Relaxed structures: GeH on ZrNBr

In the stack, the two sheets are strained by up to about 3% to share a cell.

The stack (Br8Ge6H6N8Zr8), relaxed in r2SCAN+rVV10:
36
Lattice="7.1095 0 0 -3.5547 6.157 0 0 0 27.1123" pbc="T T F"
Br 1.777 1.026 6.936
Br 5.332 1.026 6.936
Br 0 4.105 6.936
Br 3.555 4.105 6.936
Zr 0 0.001 8.94
Zr 3.555 0 8.94
Zr -1.777 3.078 8.94
Zr 1.777 3.079 8.94
N 0 2.052 9.407
N 3.555 2.052 9.407
N -1.777 5.131 9.407
N 1.777 5.131 9.407
N 0 0 11.149
N -1.776 3.078 11.15
N 1.777 3.079 11.15
N 3.554 0 11.15
Zr 0 2.052 11.617
Zr 3.555 2.053 11.615
Zr -1.778 5.131 11.616
Zr 1.777 5.131 11.616
Br 1.772 1.031 13.619
Br 5.329 1.022 13.623
Br 0.001 4.106 13.629
Br 3.562 4.103 13.612
H 2.684 0.166 16.316
H -0.873 2.225 16.314
H 2.673 4.276 16.321
Ge 2.682 0.17 17.855
Ge -0.876 2.223 17.853
Ge 2.678 4.274 17.858
Ge 0.311 0.17 18.555
Ge 3.864 2.222 18.555
Ge 0.309 4.275 18.558
H 0.31 0.17 20.095
H 3.865 2.222 20.094
H 0.309 4.275 20.096
